Relaxed structures from a DFT study of interstitial H at the perfect screw dislocation in Ge (Fd-3m)

They can include metastable forms and reference structures, such as a clean host or a free molecule. Learned potentials proposed many of the starting structures, and made any amorphous part.

The defect in the dipole's cell (Ge576H, net moment 1 μB), relaxed in r2SCAN:
577
Lattice="21.2816 -19.7002 2.0054 20.7081 19.7002 -2.014 0 0 16.0607" pbc="T T T"
Ge 30.173 10.249 -1.003
Ge 27.839 9.475 -0.776
Ge 13.867 6.906 -0.664
Ge 13.871 9.366 -0.73
Ge 25.524 6.19 -0.562
Ge 16.189 10.207 -0.585
Ge 23.176 10.286 -0.568
Ge 25.487 13.592 -0.608
Ge 18.554 6.138 -0.49
Ge 20.868 6.983 -0.48
Ge 20.858 9.442 -0.524
Ge 16.188 12.667 -0.55
Ge 23.168 12.748 -0.515
Ge 18.502 13.509 -0.472
Ge 18.586 3.68 -0.345
Ge 18.478 15.967 -0.334
Ge 20.784 16.823 -0.311
Ge 20.716 19.279 -0.055
Ge 14.189 -0.476 0.047
Ge 16.446 0.378 -0.037
Ge 40.81 0.405 0.001
Ge 5.839 0.472 0.085
Ge 25.75 -3.664 0.409
Ge 14.114 -2.939 0.372
Ge 5.715 2.92 0.373
Ge 36.082 3.634 0.413
Ge 30.045 0.57 0.476
Ge 28.068 -2.818 0.56
Ge 33.768 2.78 0.556
Ge 8.048 3.67 0.628
Ge 11.826 -6.297 0.747
Ge 11.836 -3.877 0.667
Ge 8.047 6.149 0.731
Ge 30.465 -6.968 0.869
Ge 31.349 6.969 0.881
Ge 10.362 9.418 1.007
Ge 31.359 9.431 0.953
Ge 9.472 -6.989 1.085
Ge 10.361 6.95 1.089
Ge 32.787 -6.185 1.236
Ge 28.994 6.282 1.218
Ge 12.701 10.183 1.238
Ge 32.787 -3.712 1.34
Ge 28.984 3.863 1.305
Ge 26.675 10.293 1.281
Ge 26.674 12.76 1.345
Ge 7.065 -2.775 1.438
Ge 12.754 2.797 1.402
Ge 15.053 6.103 1.392
Ge 17.364 9.401 1.439
Ge 24.35 9.472 1.422
Ge 15.072 3.642 1.546
Ge 22.041 6.168 1.535
Ge 17.372 6.941 1.49
Ge 24.356 7.012 1.454
Ge 19.681 10.243 1.483
Ge 19.671 12.701 1.528
Ge 15.018 13.479 1.45
Ge 21.984 13.546 1.518
Ge 4.75 -3.64 1.562
Ge 35.115 -2.936 1.598
Ge 26.706 2.918 1.594
Ge 10.755 -0.569 1.673
Ge 19.759 2.857 1.698
Ge 22.065 3.708 1.673
Ge 21.952 16.003 1.664
Ge 35.057 -0.488 1.943
Ge 26.624 0.452 1.918
Ge 17.537 -0.454 2.031
Ge 24.366 -0.399 1.996
Ge 2.291 0.439 1.988
Ge 12.971 0.369 1.962
Ge 19.837 0.403 1.975
Ge 37.353 0.377 2.016
Ge 6.976 -0.341 2.115
Ge 20.041 -16.84 2.277
Ge 22.347 -15.984 2.298
Ge 22.234 -3.7 2.302
Ge 17.594 -2.911 2.275
Ge 24.539 -2.845 2.346
Ge 22.322 -13.525 2.434
Ge 19.955 -7.001 2.438
Ge 22.269 -6.157 2.448
Ge 15.287 -3.756 2.382
Ge 37.268 2.827 2.365
Ge 4.545 3.74 2.387
Ge 17.661 -12.762 2.48
Ge 24.636 -12.685 2.51
Ge 17.65 -10.302 2.53
Ge 24.635 -10.224 2.543
Ge 19.967 -9.46 2.484
Ge 15.301 -6.213 2.523
Ge 15.341 -13.601 2.576
Ge 26.956 -6.921 2.618
Ge 10.625 -2.894 2.614
Ge 12.985 -9.498 2.737
Ge 26.952 -9.38 2.684
Ge 12.988 -7.047 2.742
Ge 29.309 -3.648 2.691
Ge 32.543 3.655 2.685
Ge 29.294 -6.123 2.811
Ge 9.201 3.005 2.762
Ge 32.544 6.122 2.813
Ge 9.104 0.595 3.047
Ge 30.046 0.637 3.049
Ge 30.174 10.267 3.019
Ge 33.99 -7.066 3.238
Ge 8.299 -6.13 3.163
Ge 30.186 3.047 3.249
Ge 11.551 6.111 3.168
Ge 8.315 -3.655 3.283
Ge 31.621 -2.883 3.349
Ge 11.553 3.64 3.313
Ge 27.835 7.036 3.283
Ge 13.873 9.382 3.292
Ge 27.84 9.491 3.27
Ge 13.877 6.921 3.36
Ge 16.194 10.209 3.432
Ge 23.172 10.278 3.446
Ge 25.484 13.578 3.395
Ge 18.546 6.13 3.523
Ge 25.518 6.204 3.461
Ge 20.863 6.976 3.532
Ge 20.854 9.435 3.489
Ge 16.189 12.668 3.467
Ge 23.165 12.738 3.497
Ge 18.502 13.512 3.546
Ge 36.288 -3.763 3.597
Ge 3.547 -2.837 3.632
Ge 16.263 2.818 3.616
Ge 25.532 3.746 3.589
Ge 38.595 -2.914 3.7
Ge 23.228 2.895 3.706
Ge 18.575 3.67 3.667
Ge 18.478 15.971 3.686
Ge 20.782 16.825 3.71
Ge 27.927 -0.339 3.899
Ge 38.565 -0.457 3.961
Ge 3.381 -0.393 3.984
Ge 20.989 -0.422 4.016
Ge 16.308 0.371 3.986
Ge 23.266 0.441 3.983
Ge 33.972 0.378 4.032
Ge 40.857 0.403 4.004
Ge 20.713 19.279 3.996
Ge 13.989 -0.49 4.097
Ge 5.639 0.458 4.065
Ge 23.522 -16.808 4.277
Ge 18.87 -16.025 4.323
Ge 18.761 -3.732 4.301
Ge 21.065 -2.877 4.275
Ge 31.753 -0.562 4.313
Ge 18.789 -6.19 4.439
Ge 25.738 -3.643 4.42
Ge 14.113 -2.938 4.387
Ge 5.713 2.921 4.39
Ge 36.075 3.648 4.435
Ge 18.838 -13.565 4.465
Ge 25.808 -13.503 4.52
Ge 21.153 -12.719 4.453
Ge 21.142 -10.259 4.494
Ge 23.461 -9.417 4.535
Ge 16.475 -7.029 4.518
Ge 23.451 -6.955 4.482
Ge 28.053 -2.778 4.539
Ge 14.167 -12.783 4.631
Ge 16.48 -9.488 4.554
Ge 25.771 -6.11 4.578
Ge 11.78 -3.688 4.644
Ge 33.756 2.807 4.584
Ge 28.129 -12.688 4.693
Ge 14.165 -10.328 4.695
Ge 28.13 -10.231 4.707
Ge 11.781 -6.167 4.749
Ge 7.992 3.858 4.684
Ge 8.002 6.277 4.761
Ge 30.468 -6.989 4.886
Ge 31.352 6.961 4.889
Ge 30.459 -9.45 4.961
Ge 10.366 9.423 5.022
Ge 31.355 9.425 4.965
Ge 9.466 -6.966 5.111
Ge 10.357 6.964 5.096
Ge 32.823 -6.298 5.221
Ge 29.025 6.191 5.246
Ge 32.831 -3.875 5.291
Ge 29.017 3.728 5.348
Ge 12.7 10.193 5.269
Ge 26.657 10.321 5.301
Ge 7.075 -2.817 5.421
Ge 15.052 6.088 5.412
Ge 24.343 9.474 5.44
Ge 26.657 12.775 5.368
Ge 12.765 2.759 5.451
Ge 17.372 6.934 5.509
Ge 24.345 7.015 5.474
Ge 17.365 9.397 5.456
Ge 19.684 10.24 5.499
Ge 19.676 12.701 5.543
Ge 15.019 13.48 5.467
Ge 21.992 13.548 5.533
Ge 4.756 -3.661 5.564
Ge 35.111 -2.94 5.602
Ge 26.698 2.929 5.604
Ge 15.081 3.621 5.57
Ge 22.032 6.173 5.552
Ge 9.072 0.55 5.689
Ge 19.75 2.859 5.712
Ge 22.055 3.715 5.689
Ge 21.963 16.009 5.677
Ge 35.183 -0.477 5.943
Ge 26.77 0.476 5.893
Ge 17.531 -0.457 6
Ge 6.856 -0.388 5.98
Ge 24.469 -0.388 6.001
Ge 19.812 0.404 5.969
Ge 37.445 0.374 6.015
Ge 12.854 0.324 6.128
Ge 2.3 0.436 6.06
Ge 20.052 -16.844 6.29
Ge 22.356 -15.993 6.31
Ge 22.24 -3.691 6.319
Ge 17.586 -2.911 6.283
Ge 22.329 -13.534 6.448
Ge 15.282 -3.76 6.401
Ge 24.548 -2.835 6.368
Ge 37.281 2.819 6.367
Ge 4.543 3.739 6.401
Ge 17.661 -12.754 6.498
Ge 24.643 -12.692 6.525
Ge 17.652 -10.294 6.547
Ge 19.969 -9.454 6.502
Ge 19.958 -6.995 6.458
Ge 15.301 -6.217 6.53
Ge 22.273 -6.15 6.465
Ge 15.342 -13.592 6.6
Ge 24.633 -10.234 6.557
Ge 26.948 -6.955 6.624
Ge 9.202 2.873 6.63
Ge 12.979 -9.493 6.722
Ge 26.958 -9.42 6.691
Ge 12.979 -7.034 6.706
Ge 29.266 -3.671 6.666
Ge 32.506 3.643 6.71
Ge 29.273 -6.141 6.816
Ge 10.628 -3.021 6.778
Ge 32.524 6.117 6.831
Ge 31.715 -0.618 6.934
Ge 30.171 10.257 7.031
Ge 10.726 -0.612 7.063
Ge 8.278 -6.125 7.19
Ge 31.617 -3.032 7.209
Ge 11.53 6.108 7.176
Ge 33.988 -7.057 7.279
Ge 8.277 -3.656 7.332
Ge 30.179 2.913 7.342
Ge 11.513 3.635 7.297
Ge 27.825 7.049 7.258
Ge 13.872 9.364 7.306
Ge 27.834 9.494 7.262
Ge 13.868 6.904 7.371
Ge 16.19 10.205 7.447
Ge 25.488 13.591 7.427
Ge 18.555 6.138 7.543
Ge 25.517 6.201 7.471
Ge 20.858 9.442 7.509
Ge 23.176 10.286 7.466
Ge 16.188 12.666 7.481
Ge 23.168 12.747 7.519
Ge 36.286 -3.762 7.6
Ge 3.568 -2.841 7.64
Ge 16.282 2.825 7.645
Ge 25.53 3.745 7.61
Ge 20.869 6.983 7.554
Ge 18.503 13.507 7.56
Ge 38.59 -2.913 7.719
Ge 23.223 2.895 7.715
Ge 18.587 3.681 7.689
Ge 18.478 15.966 7.697
Ge 20.783 16.822 7.721
Ge 33.841 0.32 7.891
Ge 38.546 -0.46 8.002
Ge 3.524 -0.393 8.013
Ge 20.968 -0.421 8.012
Ge 27.808 -0.394 7.993
Ge 16.448 0.379 7.999
Ge 23.262 0.438 7.96
Ge 40.823 0.405 8.033
Ge 20.715 19.278 7.982
Ge 14.19 -0.474 8.08
Ge 5.841 0.471 8.118
Ge 30.011 0.584 8.198
Ge 23.518 -16.806 8.305
Ge 18.876 -16.021 8.333
Ge 18.755 -3.727 8.314
Ge 21.06 -2.875 8.289
Ge 25.739 -3.667 8.432
Ge 14.116 -2.938 8.404
Ge 5.716 2.92 8.405
Ge 36.07 3.623 8.433
Ge 18.842 -13.564 8.476
Ge 25.811 -13.503 8.545
Ge 21.155 -12.721 8.463
Ge 21.143 -10.263 8.507
Ge 23.46 -9.422 8.549
Ge 16.466 -7.03 8.535
Ge 23.449 -6.963 8.497
Ge 18.781 -6.186 8.454
Ge 14.149 -12.773 8.647
Ge 16.474 -9.489 8.57
Ge 25.768 -6.129 8.588
Ge 28.054 -2.819 8.564
Ge 33.754 2.757 8.556
Ge 14.147 -10.305 8.708
Ge 11.837 -3.875 8.699
Ge 8.049 3.67 8.659
Ge 28.124 -12.668 8.761
Ge 28.126 -10.216 8.752
Ge 11.827 -6.294 8.779
Ge 8.047 6.149 8.762
Ge 30.463 -6.982 8.892
Ge 31.35 6.973 8.91
Ge 30.463 -9.446 8.976
Ge 10.361 9.419 9.038
Ge 31.359 9.433 8.984
Ge 9.473 -6.984 9.117
Ge 10.361 6.952 9.12
Ge 32.791 -6.214 9.231
Ge 28.995 6.286 9.243
Ge 32.799 -3.755 9.299
Ge 28.987 3.868 9.318
Ge 12.696 10.196 9.268
Ge 26.676 10.293 9.324
Ge 12.754 2.798 9.435
Ge 15.052 6.107 9.427
Ge 26.675 12.761 9.383
Ge 7.065 -2.775 9.471
Ge 17.371 6.943 9.523
Ge 24.357 7.014 9.492
Ge 17.363 9.402 9.472
Ge 24.35 9.473 9.457
Ge 19.68 10.244 9.516
Ge 15.012 13.483 9.477
Ge 4.751 -3.642 9.596
Ge 35.109 -2.944 9.61
Ge 26.709 2.922 9.613
Ge 15.072 3.645 9.58
Ge 22.042 6.169 9.57
Ge 19.669 12.702 9.561
Ge 21.983 13.546 9.551
Ge 10.755 -0.568 9.704
Ge 19.761 2.857 9.734
Ge 22.067 3.709 9.711
Ge 21.95 16.004 9.696
Ge 35.011 -0.491 9.902
Ge 26.628 0.457 9.932
Ge 24.37 -0.397 10.021
Ge 2.29 0.438 10.022
Ge 12.971 0.37 9.994
Ge 19.839 0.404 10.017
Ge 37.323 0.372 10.01
Ge 17.539 -0.454 10.069
Ge 6.977 -0.341 10.148
Ge 20.043 -16.841 10.308
Ge 22.348 -15.985 10.329
Ge 22.236 -3.699 10.332
Ge 17.595 -2.911 10.309
Ge 15.288 -3.756 10.414
Ge 24.542 -2.843 10.375
Ge 37.255 2.82 10.388
Ge 4.545 3.741 10.419
Ge 22.321 -13.527 10.465
Ge 17.656 -12.766 10.508
Ge 24.636 -12.687 10.541
Ge 19.966 -9.461 10.514
Ge 19.955 -7.002 10.469
Ge 22.269 -6.157 10.478
Ge 15.335 -13.608 10.601
Ge 17.648 -10.304 10.56
Ge 24.633 -10.227 10.573
Ge 26.951 -6.929 10.644
Ge 15.301 -6.212 10.554
Ge 10.626 -2.893 10.645
Ge 26.949 -9.386 10.712
Ge 29.294 -3.67 10.692
Ge 32.548 3.642 10.688
Ge 12.986 -9.496 10.768
Ge 12.989 -7.046 10.773
Ge 29.287 -6.138 10.832
Ge 30.07 0.61 10.772
Ge 9.201 3.006 10.793
Ge 32.545 6.11 10.836
Ge 9.105 0.597 11.08
Ge 30.176 10.263 11.051
Ge 8.3 -6.13 11.197
Ge 30.202 2.993 11.226
Ge 11.55 6.114 11.199
Ge 33.979 -7.049 11.267
Ge 8.316 -3.655 11.316
Ge 31.626 -2.965 11.285
Ge 11.553 3.643 11.344
Ge 27.849 7.013 11.323
Ge 13.866 9.397 11.326
Ge 27.846 9.475 11.307
Ge 13.873 6.932 11.392
Ge 25.483 13.579 11.429
Ge 25.525 6.198 11.494
Ge 20.854 9.436 11.521
Ge 16.19 10.215 11.463
Ge 23.172 10.278 11.479
Ge 16.181 12.675 11.497
Ge 23.165 12.738 11.529
Ge 36.279 -3.758 11.62
Ge 16.264 2.817 11.647
Ge 25.547 3.739 11.621
Ge 18.546 6.131 11.555
Ge 20.862 6.977 11.565
Ge 18.496 13.517 11.576
Ge 38.587 -2.911 11.727
Ge 3.545 -2.837 11.664
Ge 23.241 2.892 11.739
Ge 18.576 3.671 11.699
Ge 18.47 15.977 11.716
Ge 20.776 16.827 11.74
Ge 31.769 -0.616 11.922
Ge 27.998 -0.339 11.863
Ge 38.525 -0.454 11.979
Ge 3.381 -0.393 12.017
Ge 16.307 0.371 12.02
Ge 23.295 0.438 12.024
Ge 33.973 0.372 12.02
Ge 40.83 0.401 12.029
Ge 20.697 19.281 12.022
Ge 13.988 -0.491 12.13
Ge 21.01 -0.421 12.054
Ge 5.638 0.459 12.097
Ge 23.522 -16.808 12.309
Ge 18.765 -3.732 12.333
Ge 21.071 -2.877 12.308
Ge 18.861 -16.028 12.351
Ge 25.755 -3.637 12.446
Ge 14.113 -2.939 12.418
Ge 5.714 2.922 12.422
Ge 18.833 -13.568 12.494
Ge 21.15 -12.721 12.483
Ge 21.142 -10.259 12.525
Ge 16.476 -7.03 12.549
Ge 23.456 -6.953 12.512
Ge 18.79 -6.19 12.47
Ge 36.063 3.639 12.464
Ge 25.809 -13.502 12.551
Ge 16.48 -9.49 12.584
Ge 23.462 -9.416 12.565
Ge 25.778 -6.107 12.606
Ge 28.078 -2.772 12.554
Ge 33.74 2.795 12.602
Ge 14.165 -12.788 12.658
Ge 28.13 -12.686 12.724
Ge 14.165 -10.332 12.724
Ge 28.131 -10.227 12.737
Ge 11.78 -3.689 12.675
Ge 7.993 3.86 12.715
Ge 11.782 -6.169 12.78
Ge 8.002 6.28 12.792
Ge 30.465 -6.979 12.915
Ge 31.359 6.943 12.918
Ge 30.46 -9.442 12.992
Ge 31.357 9.412 12.995
Ge 9.467 -6.97 13.143
Ge 10.357 6.97 13.128
Ge 10.365 9.432 13.054
Ge 32.812 -6.262 13.252
Ge 32.817 -3.828 13.318
Ge 29.049 6.128 13.275
Ge 12.693 10.219 13.304
Ge 26.66 10.314 13.331
Ge 29.06 3.638 13.385
Ge 15.05 6.09 13.439
Ge 26.658 12.77 13.398
Ge 7.074 -2.816 13.452
Ge 12.764 2.759 13.481
Ge 17.37 6.937 13.538
Ge 24.35 7.01 13.504
Ge 17.363 9.399 13.485
Ge 24.345 9.47 13.471
Ge 19.682 10.243 13.528
Ge 15.014 13.487 13.501
Ge 4.756 -3.661 13.597
Ge 35.107 -2.937 13.633
Ge 26.719 2.914 13.635
Ge 15.08 3.623 13.598
Ge 22.035 6.17 13.581
Ge 19.674 12.704 13.571
Ge 21.99 13.551 13.562
H 31.455 -0.399 13.658
Ge 9.072 0.55 13.72
Ge 19.755 2.858 13.742
Ge 22.062 3.712 13.718
Ge 21.961 16.011 13.706
Ge 26.868 0.467 13.917
Ge 17.536 -0.459 14.03
Ge 35.134 -0.48 13.977
Ge 6.857 -0.388 14.011
Ge 24.537 -0.389 14.032
Ge 19.819 0.402 13.999
Ge 37.407 0.372 14.045
Ge 2.289 0.437 14.088
Ge 12.852 0.324 14.158
Ge 20.044 -16.845 14.318
Ge 22.351 -15.994 14.339
Ge 22.252 -3.688 14.35
Ge 17.587 -2.913 14.313
Ge 15.283 -3.762 14.431
Ge 24.567 -2.836 14.399
Ge 37.271 2.819 14.398
Ge 4.541 3.741 14.431
Ge 22.327 -13.534 14.477
Ge 17.657 -12.758 14.527
Ge 19.969 -9.454 14.533
Ge 19.961 -6.995 14.488
Ge 22.278 -6.149 14.495
Ge 15.337 -13.598 14.629
Ge 24.643 -12.691 14.555
Ge 17.65 -10.297 14.577
Ge 24.634 -10.231 14.588
Ge 15.3 -6.22 14.56
Ge 26.96 -9.415 14.722
Ge 12.979 -7.039 14.737
Ge 26.952 -6.948 14.656
Ge 29.272 -3.652 14.708
Ge 9.202 2.874 14.66
Ge 12.979 -9.5 14.752
Ge 29.277 -6.126 14.848
Ge 10.627 -3.022 14.808
Ge 32.509 3.619 14.756
Ge 32.525 6.1 14.866
Ge 10.724 -0.613 15.093
Ge 8.278 -6.127 15.22
Ge 11.53 6.109 15.205
Ge 33.972 -7.021 15.321
Ge 31.624 -3.033 15.284
Ge 11.513 3.635 15.327
Ge 27.838 7.022 15.278
Ge 8.276 -3.658 15.363
Ge 31.772 -0.617 15.389
Ge 30.204 2.848 15.44
Ge 36.278 -3.755 15.639
Ge 25.541 3.732 15.639
Ge 3.566 -2.839 15.668
Ge 16.282 2.823 15.671
Ge 23.231 2.891 15.743
Ge 38.584 -2.908 15.753
Ge 38.526 -0.454 16.033
Ge 3.521 -0.391 16.039
Ge 20.985 -0.422 16.036
Ge 33.92 0.344 16.016
Ge 23.289 0.433 15.98
Ge 27.865 -0.39 16.077
Ge 23.516 -16.805 16.333
Ge 18.757 -3.727 16.342
Ge 21.064 -2.876 16.317
Ge 18.869 -16.024 16.362
Ge 18.839 -13.566 16.506
Ge 21.153 -12.722 16.493
Ge 21.144 -10.263 16.537
Ge 23.452 -6.961 16.528
Ge 18.782 -6.187 16.483
Ge 25.811 -13.501 16.575
Ge 16.473 -9.491 16.6
Ge 23.461 -9.421 16.579
Ge 16.466 -7.031 16.565
Ge 25.772 -6.125 16.622
Ge 14.149 -12.78 16.68
Ge 14.145 -10.31 16.739
Ge 28.124 -12.665 16.791
Ge 28.127 -10.211 16.784
Ge 30.464 -9.436 17.01
